Relaxed point defects in Cu6Zn3Sn3Se4S8 (Cm)

Each is one defect in a periodic cell, named by the atoms that it adds and removes. Nearby atoms may have rearranged, and its site needn't be the most stable one. Unless it was free, the lattice is the bulk crystal's, which may come from another functional.

Ni in place of one Cu atom (Cu23NiS32Se16Sn12Zn12, charge +1, atomic moments summing to 1.8 μB), loosely relaxed in r2SCAN:
96
Lattice="7.7995 -7.7428 -0.0052 7.7995 7.7428 -0.0052 3.8983 0 16.5707" pbc="T T T"
Se 7.884 -3.875 1.282
Se 3.99 -0.001 1.29
Se 11.78 -0.001 1.287
S 15.542 -0.007 1.349
Se 7.88 3.865 1.294
S 11.636 -3.886 1.38
S 7.747 0 1.375
S 11.649 3.857 1.374
Sn 5.843 -3.859 2.785
Zn 9.786 -3.873 2.832
Sn 1.933 -0.056 2.764
Zn 5.902 -0.01 2.833
Sn 9.734 -0.007 2.799
Zn 13.701 -0.047 2.808
Sn 5.836 3.859 2.801
Zn 9.795 3.864 2.829
S 9.708 -5.806 4.245
S 13.643 -1.904 4.249
S 13.681 1.843 4.238
S 9.747 5.745 4.25
S 9.747 -1.992 4.253
S 5.843 -1.894 4.251
S 5.833 1.875 4.262
S 9.762 1.981 4.255
Cu 7.791 -1.952 5.433
Cu 3.898 -1.94 5.429
Cu 11.699 -1.941 5.43
Cu 3.869 1.935 5.43
Cu 7.801 1.934 5.429
Cu 11.726 1.925 5.422
Cu 7.798 5.813 5.434
Ni 7.796 -5.717 5.463
Se 15.686 0.042 6.831
Se 11.782 -3.871 6.886
Se 7.707 -3.847 6.94
Se 3.811 -0.007 6.873
Se 7.88 -0.016 6.883
Se 11.596 -0.007 6.873
Se 7.702 3.883 6.87
Se 11.774 3.871 6.878
Sn 5.841 0.002 8.409
Sn 13.617 0.024 8.407
Sn 9.729 3.87 8.405
Sn 9.781 -3.867 8.454
Zn 13.655 -3.871 8.482
Zn 9.745 0.004 8.486
Zn 17.568 0.019 8.474
Zn 13.608 3.877 8.507
S 9.752 -5.851 9.892
S 5.851 -1.968 9.883
S 13.662 -1.96 9.856
S 9.755 -1.883 9.887
S 9.746 1.898 9.874
S 5.856 1.976 9.875
S 13.651 1.981 9.888
S 9.742 5.86 9.859
Cu 11.706 -5.704 11.085
Cu 11.709 -2.04 11.081
Cu 7.798 -1.825 11.085
Cu 15.598 -1.834 11.079
Cu 7.795 1.829 11.089
Cu 15.596 1.828 11.089
Cu 11.689 2.042 11.084
Cu 11.686 5.707 11.076
Se 7.88 -3.868 12.41
Se 3.976 -0.001 12.413
Se 11.777 0.001 12.406
Se 7.88 3.871 12.409
S 11.638 3.877 12.449
S 11.646 -3.869 12.451
S 7.74 0.002 12.461
S 15.54 -0.005 12.457
Zn 9.811 -3.876 13.935
Sn 13.622 -3.874 13.9
Zn 5.908 -0.008 13.94
Sn 9.718 -0.003 13.901
Zn 13.707 -0.009 13.935
Sn 17.518 -0.006 13.897
Zn 9.81 3.866 13.936
Sn 13.616 3.867 13.893
S 9.753 -5.762 15.348
S 5.858 1.881 15.348
S 13.65 1.883 15.343
S 9.758 1.982 15.349
S 9.755 -1.989 15.351
S 5.859 -1.895 15.356
S 13.657 -1.892 15.353
S 9.752 5.75 15.353
Cu 11.702 -5.928 16.543
Cu 7.804 2.052 16.549
Cu 15.595 2.052 16.541
Cu 11.702 5.915 16.543
Cu 7.801 -2.064 16.558
Cu 15.601 -2.065 16.557
Cu 11.702 -1.815 16.55
Cu 11.701 1.814 16.551

Ni in place of one Cu atom (Cu23NiS32Se16Sn12Zn12, atomic moments summing to 1 μB), loosely relaxed in r2SCAN:
96
Lattice="7.7995 -7.7428 -0.0052 7.7995 7.7428 -0.0052 3.8983 0 16.5707" pbc="T T T"
Se 7.881 -3.862 1.288
Se 3.984 0.007 1.295
Se 11.783 0.002 1.285
Se 7.884 3.873 1.29
S 11.642 -3.871 1.367
S 7.746 0.001 1.369
S 15.545 0.004 1.369
S 11.644 3.876 1.367
Sn 5.833 -3.869 2.802
Zn 9.796 -3.872 2.829
Sn 1.937 -0.001 2.807
Zn 5.9 -0.002 2.833
Sn 9.736 0 2.796
Zn 13.695 -0.001 2.828
Sn 5.831 3.867 2.8
Zn 9.8 3.873 2.831
S 9.747 -5.755 4.248
S 9.746 -1.987 4.246
S 13.645 -1.888 4.245
S 13.645 1.885 4.245
S 9.745 1.988 4.245
S 5.846 -1.883 4.253
S 5.848 1.882 4.251
S 9.747 5.754 4.25
Cu 7.798 -5.807 5.43
Cu 3.899 -1.93 5.438
Cu 7.798 -1.926 5.429
Cu 11.697 -1.936 5.428
Cu 3.901 1.94 5.43
Cu 7.8 1.938 5.429
Cu 11.695 1.936 5.424
Cu 7.796 5.804 5.429
Se 7.708 -3.865 6.864
Se 11.775 -3.873 6.89
Se 3.798 0.008 6.885
Se 7.867 0.007 6.895
Se 11.598 0.002 6.871
Se 15.668 -0.004 6.876
Se 7.711 3.869 6.881
Se 11.784 3.87 6.885
Sn 9.726 -3.867 8.404
Sn 5.83 0.004 8.417
Sn 13.633 -0.01 8.399
Sn 9.735 3.864 8.412
Zn 13.652 -3.874 8.479
Zn 9.746 -0.002 8.483
Zn 17.535 -0.01 8.473
Zn 13.663 3.893 8.47
S 9.654 -5.858 9.885
S 5.846 -1.969 9.884
S 13.649 -1.984 9.873
S 9.752 -1.894 9.877
S 9.781 1.892 9.892
S 5.823 1.978 9.892
S 13.736 1.992 9.855
S 9.758 5.841 9.876
Cu 11.633 -5.717 11.06
Cu 11.696 -2.047 11.081
Cu 7.795 -1.811 11.078
Cu 15.603 -1.829 11.067
Cu 7.796 1.839 11.072
Ni 15.573 1.842 11.129
Cu 11.769 2.041 11.059
Cu 11.696 5.7 11.093
S 11.638 -3.88 12.449
Se 7.887 -3.843 12.411
Se 3.967 -0.001 12.424
Se 11.783 0.001 12.403
S 15.564 -0.004 12.434
Se 7.883 3.876 12.408
S 7.738 0.011 12.458
S 11.651 3.865 12.458
Zn 9.817 -3.867 13.943
Sn 13.616 -3.875 13.889
Zn 5.905 0.009 13.94
Sn 9.719 0.003 13.894
Zn 13.723 0 13.924
Sn 17.521 -0.006 13.916
Zn 9.815 3.866 13.934
Sn 13.62 3.879 13.914
S 9.756 -1.977 15.348
S 13.66 -1.888 15.335
S 13.657 1.882 15.346
S 9.757 1.983 15.347
S 9.759 -5.751 15.354
S 5.857 -1.874 15.357
S 5.853 1.892 15.353
S 9.76 5.742 15.358
Cu 15.6 -2.055 16.545
Cu 11.708 -1.809 16.542
Cu 7.803 2.058 16.55
Cu 15.604 2.061 16.545
Cu 11.701 -5.92 16.558
Cu 7.803 -2.047 16.555
Cu 11.701 1.819 16.551
Cu 11.705 5.931 16.556

Ni in place of one Cu atom (Cu23NiS32Se16Sn12Zn12, charge +2, atomic moments summing to 2.7 μB), loosely relaxed in r2SCAN:
96
Lattice="7.7995 -7.7428 -0.0052 7.7995 7.7428 -0.0052 3.8983 0 16.5707" pbc="T T T"
Se 7.883 -3.868 1.289
Se 3.985 0.002 1.291
Se 11.783 -0.001 1.29
Se 7.883 3.876 1.288
S 11.645 -3.872 1.366
S 7.744 -0.004 1.365
S 15.549 -0.004 1.36
S 11.645 3.877 1.368
Sn 5.837 -3.868 2.797
Zn 9.799 -3.869 2.829
Sn 1.939 -0.002 2.802
Zn 5.901 -0.002 2.832
Sn 9.732 0 2.795
Zn 13.702 0 2.827
Sn 5.835 3.871 2.799
Zn 9.801 3.875 2.83
S 9.75 -5.753 4.245
S 13.646 -1.884 4.25
S 13.646 1.888 4.243
S 9.742 1.99 4.245
S 9.748 -1.986 4.254
S 5.844 -1.884 4.257
S 5.849 1.884 4.25
S 9.749 5.756 4.253
Cu 7.8 -5.808 5.422
Cu 3.899 -1.932 5.441
Cu 7.796 -1.932 5.429
Cu 11.7 -1.935 5.433
Cu 3.903 1.934 5.432
Cu 7.799 1.937 5.43
Cu 11.694 1.938 5.421
Cu 7.8 5.804 5.428
Se 7.698 -3.871 6.868
Se 11.768 -3.876 6.891
Se 3.801 0.01 6.889
Se 7.871 0.004 6.886
Se 11.604 0.011 6.874
Se 15.68 0.003 6.878
Se 7.705 3.874 6.875
Se 11.777 3.87 6.886
Sn 9.725 -3.848 8.407
Sn 5.835 0.01 8.413
Sn 13.638 -0.033 8.388
Sn 9.726 3.87 8.408
Zn 13.655 -3.868 8.477
Zn 9.743 0.009 8.479
Zn 17.549 -0.011 8.478
Zn 13.646 3.913 8.47
S 9.773 -5.853 9.931
S 5.848 -1.963 9.889
S 13.656 -1.978 9.884
S 9.755 -1.885 9.879
S 9.743 1.898 9.875
S 5.864 1.983 9.878
S 13.601 1.99 9.87
S 9.748 5.849 9.88
Ni 15.567 1.811 11.015
Cu 11.725 -5.708 11.093
Cu 11.697 -2.046 11.078
Cu 7.805 -1.861 11.089
Cu 15.598 -1.787 11.105
Cu 7.797 1.832 11.09
Cu 11.673 2.041 11.098
Cu 11.692 5.704 11.079
Se 7.887 -3.935 12.384
Se 3.991 -0.005 12.41
S 7.739 -0.018 12.449
Se 11.776 -0.005 12.402
Se 7.876 3.898 12.402
S 11.651 -3.866 12.453
S 15.567 0.062 12.455
S 11.631 3.885 12.457
Zn 9.837 -3.884 13.938
Sn 13.623 -3.87 13.895
Zn 5.914 0.005 13.939
Sn 9.713 0.002 13.897
Zn 13.691 0.016 13.937
Sn 17.57 0.005 13.922
Zn 9.8 3.875 13.937
Sn 13.598 3.854 13.898
S 9.749 -1.992 15.336
S 5.867 -1.897 15.334
S 13.661 -1.875 15.337
S 9.753 1.987 15.346
S 9.755 -5.752 15.361
S 5.857 1.891 15.351
S 13.656 1.888 15.36
S 9.75 5.758 15.352
Cu 11.701 -1.824 16.541
Cu 11.708 5.922 16.541
Cu 11.705 -5.924 16.557
Cu 15.598 -2.056 16.553
Cu 7.801 -2.048 16.556
Cu 11.695 1.82 16.555
Cu 7.802 2.053 16.554
Cu 15.603 2.051 16.558

Ni in place of one Cu atom (Cu23NiS32Se16Sn12Zn12, charge +3, atomic moments summing to 1.8 μB), loosely relaxed in r2SCAN:
96
Lattice="7.7995 -7.7428 -0.0052 7.7995 7.7428 -0.0052 3.8983 0 16.5707" pbc="T T T"
Se 7.882 -3.87 1.29
Se 3.986 -0.001 1.292
Se 11.783 -0.003 1.291
Se 7.883 3.874 1.289
S 11.645 -3.873 1.364
S 7.744 -0.004 1.362
S 15.549 -0.004 1.357
S 11.645 3.876 1.365
Sn 5.835 -3.868 2.797
Zn 9.8 -3.868 2.829
Sn 1.937 0 2.802
Zn 5.902 0 2.832
Sn 9.731 0 2.795
Zn 13.702 0.001 2.826
Sn 5.834 3.872 2.798
Zn 9.802 3.877 2.83
S 9.749 -5.752 4.247
S 13.648 -1.883 4.249
S 13.647 1.888 4.244
S 9.743 1.991 4.246
S 9.748 -1.985 4.255
S 5.844 -1.882 4.258
S 5.848 1.885 4.252
S 9.749 5.758 4.254
Cu 7.801 -5.81 5.426
Cu 3.9 -1.934 5.442
Cu 7.796 -1.936 5.431
Cu 11.701 -1.934 5.432
Cu 3.902 1.932 5.432
Cu 7.8 1.934 5.431
Cu 11.694 1.936 5.423
Cu 7.8 5.802 5.431
Se 7.698 -3.872 6.869
Se 11.778 -3.874 6.883
Se 3.801 0.01 6.887
Se 7.874 0.003 6.885
Se 11.601 0.012 6.875
Se 15.681 0.004 6.879
Se 7.703 3.872 6.874
Se 11.778 3.87 6.888
Sn 9.733 -3.84 8.393
Sn 5.833 0.01 8.413
Sn 13.643 -0.019 8.395
Sn 9.729 3.877 8.409
Zn 13.653 -3.864 8.478
Zn 9.742 0.011 8.482
Zn 17.549 -0.002 8.479
Zn 13.649 3.905 8.475
S 9.759 -5.83 9.909
S 5.848 -1.963 9.888
S 13.655 -1.973 9.884
S 9.754 -1.885 9.879
S 9.747 1.901 9.88
S 5.856 1.986 9.88
S 13.637 1.995 9.889
S 9.749 5.854 9.882
Ni 15.592 1.8 11.036
Cu 11.71 -5.712 11.087
Cu 11.696 -2.045 11.078
Cu 7.804 -1.861 11.086
Cu 15.598 -1.791 11.104
Cu 7.794 1.834 11.087
Cu 11.688 2.036 11.088
Cu 11.692 5.703 11.08
Se 7.883 -3.936 12.372
S 11.649 -3.868 12.449
Se 3.989 -0.004 12.41
S 7.74 -0.016 12.447
Se 11.777 -0.003 12.401
Se 7.878 3.898 12.403
S 15.541 0.054 12.464
S 11.633 3.88 12.452
Zn 9.832 -3.886 13.933
Sn 13.624 -3.868 13.895
Zn 5.916 0.006 13.939
Sn 9.713 0.003 13.897
Zn 13.682 0.011 13.948
Sn 17.553 0.004 13.917
Zn 9.803 3.875 13.936
Sn 13.597 3.855 13.897
S 9.747 -1.993 15.333
S 5.865 -1.896 15.334
S 13.658 -1.881 15.345
S 9.752 1.988 15.348
S 9.755 -5.752 15.36
S 5.857 1.891 15.35
S 13.656 1.89 15.361
S 9.753 5.758 15.353
Cu 15.6 -2.057 16.55
Cu 11.696 -1.83 16.542
Cu 11.709 5.915 16.544
Cu 11.705 -5.924 16.555
Cu 7.8 -2.05 16.554
Cu 11.694 1.819 16.553
Cu 7.801 2.046 16.556
Cu 15.603 2.046 16.558

Ag in place of one Cu atom (AgCu47S64Se32Sn24Zn24), relaxed in r2SCAN:
192
Lattice="15.5989 0 -0.0104 3.8983 0 16.5707 7.7995 -15.4857 -0.0052" pbc="T T T"
Se 7.875 -11.617 1.287
S 11.663 -11.602 1.335
Se 15.679 -11.612 1.28
S 19.42 -11.6 1.334
Se 11.78 -7.742 1.292
Se 19.581 -7.744 1.286
Se 7.88 -3.869 1.295
Se 15.681 -3.87 1.29
Se 4.003 -0.019 1.27
Se 11.754 -0.017 1.253
S 23.343 -15.482 1.357
S 7.739 -7.744 1.378
S 15.54 -7.745 1.371
S 3.843 -3.872 1.374
S 11.643 -3.875 1.368
S 7.741 -0.003 1.367
Sn 17.529 -15.483 2.791
Zn 9.82 -11.593 2.785
Sn 13.634 -11.62 2.792
Zn 17.594 -11.613 2.818
Sn 21.405 -11.598 2.761
Zn 5.893 -7.74 2.839
Sn 9.731 -7.74 2.8
Zn 13.695 -7.749 2.83
Sn 17.533 -7.747 2.794
Sn 5.831 -3.868 2.803
Zn 9.8 -3.869 2.827
Sn 13.633 -3.875 2.798
Zn 17.6 -3.872 2.825
Sn 1.956 -0.015 2.774
Zn 5.902 -0.007 2.831
Zn 13.671 -0.02 2.782
S 21.255 -13.605 4.133
S 9.919 -13.494 4.145
S 13.67 -13.608 4.241
S 17.508 -13.493 4.238
S 9.745 -9.734 4.24
S 17.547 -9.732 4.244
S 13.642 -9.634 4.246
S 21.441 -9.631 4.242
S 13.641 -5.864 4.247
S 9.743 -5.751 4.248
S 17.543 -5.76 4.242
S 9.746 -1.984 4.247
S 17.543 -1.984 4.243
S 13.642 -1.88 4.236
S 5.839 -5.855 4.253
S 5.841 -1.882 4.255
Cu 15.589 -13.552 5.448
Ag 23.386 -13.555 5.411
Cu 11.692 -9.675 5.425
Cu 15.595 -9.678 5.418
Cu 19.495 -9.678 5.427
Cu 7.799 -9.626 5.414
Cu 7.792 -5.784 5.423
Cu 11.691 -5.809 5.427
Cu 15.595 -5.831 5.418
Cu 19.49 -5.809 5.424
Cu 15.588 -1.984 5.409
Cu 3.893 -1.929 5.436
Cu 7.796 -1.924 5.424
Cu 11.697 -1.93 5.424
Cu 11.763 -13.559 5.468
Cu 19.413 -13.54 5.465
Se 11.778 -11.61 6.891
Se 15.5 -11.612 6.872
Se 19.583 -11.61 6.901
Se 15.68 -7.757 6.884
Se 7.881 -7.705 6.891
Se 11.597 -7.744 6.875
Se 19.397 -7.744 6.872
Se 3.979 -3.871 6.891
Se 7.701 -3.855 6.874
Se 11.783 -3.87 6.883
Se 15.501 -3.908 6.872
Se 3.795 -0.005 6.899
Se 7.88 -0.001 6.894
Se 11.599 -0.004 6.882
Se 7.688 -11.474 6.985
Se 15.692 -0.144 6.996
Sn 9.746 -11.602 8.443
Sn 17.529 -11.614 8.409
Sn 13.63 -7.746 8.405
Sn 21.431 -7.741 8.404
Sn 9.736 -3.87 8.405
Sn 17.534 -3.877 8.406
Sn 5.835 -0.003 8.42
Sn 13.619 -0.018 8.444
Zn 13.655 -11.615 8.481
Zn 21.426 -11.606 8.54
Zn 9.75 -7.737 8.489
Zn 17.547 -7.746 8.481
Zn 5.855 -3.873 8.484
Zn 13.655 -3.877 8.481
Zn 9.748 -0.003 8.49
Zn 17.579 -0.025 8.542
S 9.757 -13.589 9.897
S 17.552 -13.59 9.875
S 13.656 -13.509 9.878
S 21.454 -13.518 9.895
S 13.655 -9.719 9.877
S 21.438 -9.695 9.904
S 9.769 -9.621 9.901
S 17.548 -9.638 9.877
S 17.555 -5.853 9.874
S 5.854 -5.763 9.88
S 9.754 -5.841 9.879
S 13.653 -5.773 9.876
S 5.86 -1.98 9.883
S 13.642 -1.998 9.9
S 9.754 -1.898 9.88
S 17.571 -1.926 9.911
Cu 15.601 -13.657 11.081
Cu 23.403 -13.657 11.089
Cu 11.708 -13.44 11.087
Cu 19.494 -13.443 11.081
Cu 11.714 -9.784 11.094
Cu 19.482 -9.78 11.09
Cu 7.805 -9.555 11.086
Cu 15.598 -9.567 11.08
Cu 7.801 -5.909 11.082
Cu 15.6 -5.921 11.075
Cu 11.701 -5.7 11.078
Cu 19.501 -5.696 11.073
Cu 3.923 -2.049 11.103
Cu 11.688 -2.048 11.091
Cu 7.805 -1.828 11.084
Cu 15.6 -1.842 11.084
Se 15.678 -11.613 12.406
Se 23.479 -11.607 12.401
Se 11.783 -7.737 12.413
Se 19.573 -7.734 12.404
Se 7.88 -3.87 12.412
Se 15.679 -3.884 12.411
Se 3.982 -0.001 12.417
Se 11.773 -0.004 12.407
S 11.644 -11.615 12.462
S 19.436 -11.615 12.451
S 7.738 -7.732 12.465
S 15.533 -7.743 12.458
S 11.634 -3.88 12.458
S 19.445 -3.878 12.459
S 7.737 -0.001 12.46
S 15.537 -0.009 12.456
Zn 9.812 -11.613 13.936
Sn 13.622 -11.613 13.903
Zn 17.61 -11.614 13.931
Sn 21.417 -11.61 13.891
Sn 9.719 -7.739 13.903
Zn 13.707 -7.736 13.942
Sn 17.513 -7.735 13.896
Zn 21.502 -7.728 13.93
Sn 5.823 -3.876 13.91
Zn 9.811 -3.877 13.937
Sn 13.613 -3.881 13.896
Zn 17.614 -3.874 13.933
Zn 5.91 -0.002 13.945
Sn 9.715 -0.003 13.901
Zn 13.702 -0.006 13.934
Sn 17.516 -0.002 13.896
S 13.656 -13.599 15.35
S 21.448 -13.598 15.334
S 17.556 -13.502 15.34
S 25.349 -13.501 15.336
S 9.758 -9.724 15.349
S 17.563 -9.721 15.337
S 13.658 -9.626 15.35
S 21.451 -9.619 15.332
S 9.762 -1.991 15.343
S 17.559 -1.987 15.344
S 13.652 -1.896 15.34
S 13.65 -5.856 15.358
S 21.452 -5.855 15.354
S 9.753 -5.759 15.356
S 17.553 -5.757 15.351
S 5.858 -1.889 15.354
Cu 11.697 -13.671 16.543
Cu 19.498 -13.672 16.544
Cu 15.605 -13.437 16.543
Cu 23.393 -13.43 16.534
Cu 15.612 -9.783 16.534
Cu 23.398 -9.783 16.526
Cu 11.704 -9.552 16.549
Cu 19.505 -9.551 16.542
Cu 15.598 -5.689 16.548
Cu 7.808 -2.068 16.541
Cu 15.599 -2.072 16.532
Cu 11.704 -1.815 16.545
Cu 19.505 -1.813 16.544
Cu 11.696 -5.927 16.559
Cu 19.496 -5.93 16.553
Cu 7.801 -5.688 16.556

Pt in place of one Cu atom (Cu23PtS32Se16Sn12Zn12, charge +1), loosely relaxed in r2SCAN:
96
Lattice="7.7995 -7.7428 -0.0052 7.7995 7.7428 -0.0052 3.8983 0 16.5707" pbc="T T T"
Cu 3.855 -1.992 0.056
Cu 3.858 1.98 0.052
Se 7.904 -3.893 1.299
S 11.688 -3.838 1.302
Se 11.706 0.008 1.258
S 15.468 -0.034 1.312
Se 7.904 3.857 1.279
Se 3.759 0.002 1.434
S 7.673 -0.008 1.371
S 11.662 3.874 1.364
Sn 5.85 -3.917 2.811
Zn 9.859 -3.682 2.754
Zn 13.638 -0.073 2.751
Zn 5.769 -0.045 2.796
Sn 9.67 0.055 2.787
Sn 5.848 3.844 2.778
Zn 9.818 3.934 2.819
Sn 1.633 0.134 3.056
S 10.21 -5.47 4.206
S 5.846 -1.923 4.247
S 13.634 -1.923 4.233
S 5.95 1.846 4.23
S 13.655 1.773 4.234
S 9.784 2.033 4.245
S 9.729 -1.904 4.253
S 9.725 5.739 4.286
Pt 8.143 -6.115 4.932
Cu 3.899 -1.933 5.415
Cu 11.688 -1.906 5.414
Cu 11.727 1.931 5.426
Cu 7.784 -2.032 5.455
Cu 7.861 1.889 5.451
Cu 7.765 5.712 5.461
Cu 4.161 1.983 5.589
Se 7.74 -4.019 6.806
Se 15.677 -0.06 6.846
Se 11.824 -3.795 6.945
Se 7.887 -0.064 6.887
Se 3.832 -0.001 6.875
Se 11.614 0.008 6.886
Se 7.702 3.812 6.917
Se 11.794 3.88 6.873
Sn 9.725 -3.88 8.392
Sn 5.854 -0.015 8.43
Sn 13.65 -0.014 8.418
Zn 13.698 3.839 8.432
Sn 9.761 3.861 8.412
Zn 9.758 -0.012 8.486
Zn 17.567 0.016 8.462
Zn 13.677 -3.867 8.55
S 9.744 -5.855 9.871
S 5.851 -2.014 9.86
S 13.66 -1.974 9.922
S 9.731 -1.907 9.875
S 9.743 1.884 9.88
S 5.847 1.958 9.902
S 13.646 1.974 9.875
S 9.747 5.858 9.861
Cu 11.682 -5.707 11.086
Cu 11.682 -2.046 11.072
Cu 7.781 -1.839 11.087
Cu 15.622 -1.84 11.1
Cu 7.797 1.817 11.099
Cu 15.59 1.824 11.076
Cu 11.693 2.027 11.081
Cu 11.692 5.692 11.074
Se 7.862 -3.876 12.409
Se 3.976 -0.007 12.405
Se 11.76 -0.007 12.415
Se 7.863 3.861 12.412
S 11.617 3.862 12.447
S 11.617 -3.873 12.456
S 7.736 -0.012 12.465
S 15.537 0 12.456
Zn 9.786 -3.85 13.941
Sn 13.598 -3.892 13.898
Zn 5.903 -0.009 13.943
Sn 9.708 -0.005 13.92
Zn 13.699 -0.016 13.932
Sn 17.52 0.012 13.889
Zn 9.792 3.85 13.939
Sn 13.601 3.87 13.89
S 9.724 -5.742 15.344
S 13.618 -1.902 15.344
S 13.617 1.878 15.336
S 9.746 5.757 15.323
S 9.707 -1.979 15.385
S 5.847 -1.895 15.352
S 5.833 1.872 15.36
S 9.702 1.976 15.37
Cu 11.67 -5.943 16.538
Cu 15.589 -2.025 16.494
Cu 11.662 1.799 16.542
Cu 15.56 2.072 16.531
Cu 11.687 5.897 16.523
Cu 11.67 -1.836 16.564

Pt in place of one Cu atom (Cu23PtS32Se16Sn12Zn12, charge -1), loosely relaxed in r2SCAN:
96
Lattice="7.7995 -7.7428 -0.0052 7.7995 7.7428 -0.0052 3.8983 0 16.5707" pbc="T T T"
Cu 3.859 -1.979 0.075
Cu 3.87 1.994 0.069
Se 11.674 -0.007 1.25
Se 7.924 -3.877 1.285
S 11.688 -3.838 1.329
S 15.438 -0.071 1.261
Se 7.895 3.851 1.293
Se 3.747 0.012 1.442
S 7.657 -0.011 1.389
S 11.662 3.883 1.376
Zn 13.617 -0.089 2.717
Sn 5.865 -3.913 2.807
Zn 9.853 -3.789 2.829
Zn 5.748 -0.022 2.829
Sn 9.657 0.051 2.81
Sn 5.848 3.845 2.812
Zn 9.812 3.957 2.835
Sn 1.587 0.205 3.035
S 13.645 -1.903 4.241
S 13.579 1.768 4.181
S 9.808 2.037 4.242
S 10.3 -5.521 4.289
S 5.847 -1.92 4.251
S 9.735 -1.92 4.256
S 5.99 1.858 4.26
S 9.712 5.793 4.268
Pt 8.073 -5.918 4.675
Cu 3.887 -1.918 5.403
Cu 11.699 -1.899 5.416
Cu 7.787 -1.992 5.466
Cu 7.911 1.93 5.475
Cu 11.72 1.931 5.487
Cu 7.78 5.824 5.496
Cu 4.241 1.971 5.683
Se 7.729 -4.002 6.777
Se 3.831 -0.021 6.915
Se 7.897 -0.035 6.901
Se 11.643 -0.002 6.917
Se 15.675 0.053 6.882
Se 7.707 3.863 6.914
Se 11.783 3.894 6.883
Se 11.839 -3.781 6.972
Sn 9.713 -3.905 8.373
Sn 13.696 -0.054 8.444
Sn 5.86 -0.038 8.436
Zn 13.701 3.818 8.425
Sn 9.751 3.854 8.418
Zn 9.775 -0.029 8.487
Zn 17.517 -0.032 8.474
Zn 13.689 -3.876 8.56
S 9.752 -5.866 9.873
S 5.874 -2.038 9.867
S 9.728 -1.928 9.87
S 5.856 1.941 9.907
S 9.75 1.871 9.878
S 13.643 1.963 9.879
S 9.761 5.825 9.894
S 13.647 -2.007 9.962
Cu 11.686 -5.712 11.085
Cu 11.657 -2.067 11.093
Cu 7.795 -1.848 11.1
Cu 15.62 -1.84 11.109
Cu 7.809 1.803 11.094
Cu 15.596 1.819 11.068
Cu 11.694 2.024 11.084
Cu 11.719 5.675 11.075
Se 7.866 -3.89 12.42
Se 3.976 -0.019 12.406
Se 11.755 -0.018 12.417
Se 7.862 3.844 12.418
S 11.606 -3.892 12.475
S 7.739 -0.021 12.472
S 15.537 -0.003 12.461
S 11.625 3.85 12.46
Sn 13.594 -3.904 13.904
Zn 5.899 -0.014 13.944
Sn 9.707 -0.01 13.931
Zn 13.697 -0.016 13.933
Sn 17.517 0.001 13.896
Zn 9.792 3.836 13.938
Sn 13.603 3.86 13.901
Zn 9.777 -3.864 13.967
S 5.857 -1.902 15.349
S 13.619 -1.905 15.336
S 13.62 1.871 15.346
S 9.73 5.739 15.316
S 9.722 -5.757 15.357
S 9.704 -1.98 15.391
S 5.844 1.864 15.365
S 9.708 1.971 15.38
Cu 15.581 -2.049 16.499
Cu 11.688 5.861 16.494
Cu 11.681 -5.94 16.55
Cu 11.674 -1.82 16.562
Cu 11.668 1.795 16.562
Cu 15.567 2.074 16.557

Pt in place of one Cu atom (Cu23PtS32Se16Sn12Zn12, atomic moments summing to 0.9 μB), loosely relaxed in r2SCAN:
96
Lattice="7.7995 -7.7428 -0.0052 7.7995 7.7428 -0.0052 3.8983 0 16.5707" pbc="T T T"
Cu 7.774 -1.832 0
Cu 3.856 -1.988 0.066
Cu 3.865 1.99 0.061
Se 7.913 -3.892 1.308
S 11.682 -3.844 1.329
Se 11.689 0.002 1.26
S 15.448 -0.049 1.299
Se 7.896 3.852 1.287
Se 3.757 0.007 1.438
S 7.661 -0.011 1.386
S 11.66 3.875 1.373
Zn 13.621 -0.078 2.744
Sn 5.849 -3.909 2.808
Zn 9.851 -3.728 2.81
Zn 5.757 -0.029 2.82
Sn 9.662 0.052 2.796
Sn 5.853 3.849 2.79
Zn 9.81 3.943 2.826
Sn 1.618 0.147 3.04
S 13.643 -1.915 4.238
S 13.624 1.774 4.221
S 5.978 1.86 4.244
S 9.796 2.034 4.245
S 10.262 -5.508 4.251
S 5.847 -1.92 4.253
S 9.733 -1.905 4.266
S 9.721 5.758 4.284
Pt 8.121 -6.038 4.837
Cu 3.897 -1.929 5.412
Cu 11.701 -1.9 5.417
Cu 7.784 -1.998 5.467
Cu 7.89 1.914 5.472
Cu 11.721 1.936 5.459
Cu 7.773 5.758 5.482
Cu 4.213 1.978 5.639
Se 7.737 -3.998 6.8
Se 15.679 -0.009 6.847
Se 3.836 -0.013 6.897
Se 7.893 -0.042 6.902
Se 11.626 0.004 6.898
Se 7.708 3.838 6.924
Se 11.789 3.887 6.883
Se 11.829 -3.786 6.959
Sn 9.72 -3.893 8.391
Sn 5.863 -0.024 8.441
Sn 13.66 -0.019 8.424
Zn 13.698 3.831 8.433
Sn 9.762 3.855 8.422
Zn 9.771 -0.023 8.489
Zn 17.549 0 8.467
Zn 13.685 -3.872 8.557
S 9.748 -5.861 9.875
S 5.861 -2.024 9.868
S 13.664 -1.979 9.929
S 9.734 -1.919 9.875
S 9.748 1.874 9.88
S 5.852 1.951 9.908
S 13.649 1.97 9.878
S 9.751 5.848 9.873
Cu 11.685 -5.711 11.092
Cu 11.683 -2.056 11.075
Cu 7.79 -1.846 11.097
Cu 15.623 -1.842 11.113
Cu 7.806 1.808 11.1
Cu 15.595 1.818 11.076
Cu 11.697 2.023 11.083
Cu 11.704 5.681 11.075
Se 7.862 -3.885 12.416
Se 3.974 -0.015 12.409
Se 11.757 -0.014 12.418
Se 7.859 3.851 12.419
S 11.613 -3.879 12.464
S 7.738 -0.018 12.471
S 15.536 -0.003 12.464
S 11.621 3.853 12.454
Sn 13.594 -3.899 13.904
Zn 5.9 -0.013 13.945
Sn 9.706 -0.009 13.929
Zn 13.696 -0.019 13.936
Sn 17.516 0.003 13.898
Zn 9.791 3.845 13.939
Sn 13.6 3.863 13.899
Zn 9.781 -3.858 13.954
S 13.618 -1.908 15.344
S 13.616 1.874 15.342
S 9.735 5.746 15.327
S 9.726 -5.751 15.351
S 9.707 -1.982 15.39
S 5.848 -1.9 15.353
S 5.838 1.867 15.363
S 9.705 1.974 15.374
Cu 11.678 -5.943 16.548
Cu 15.583 -2.042 16.508
Cu 15.563 2.071 16.542
Cu 11.683 5.882 16.516
Cu 11.662 1.793 16.555
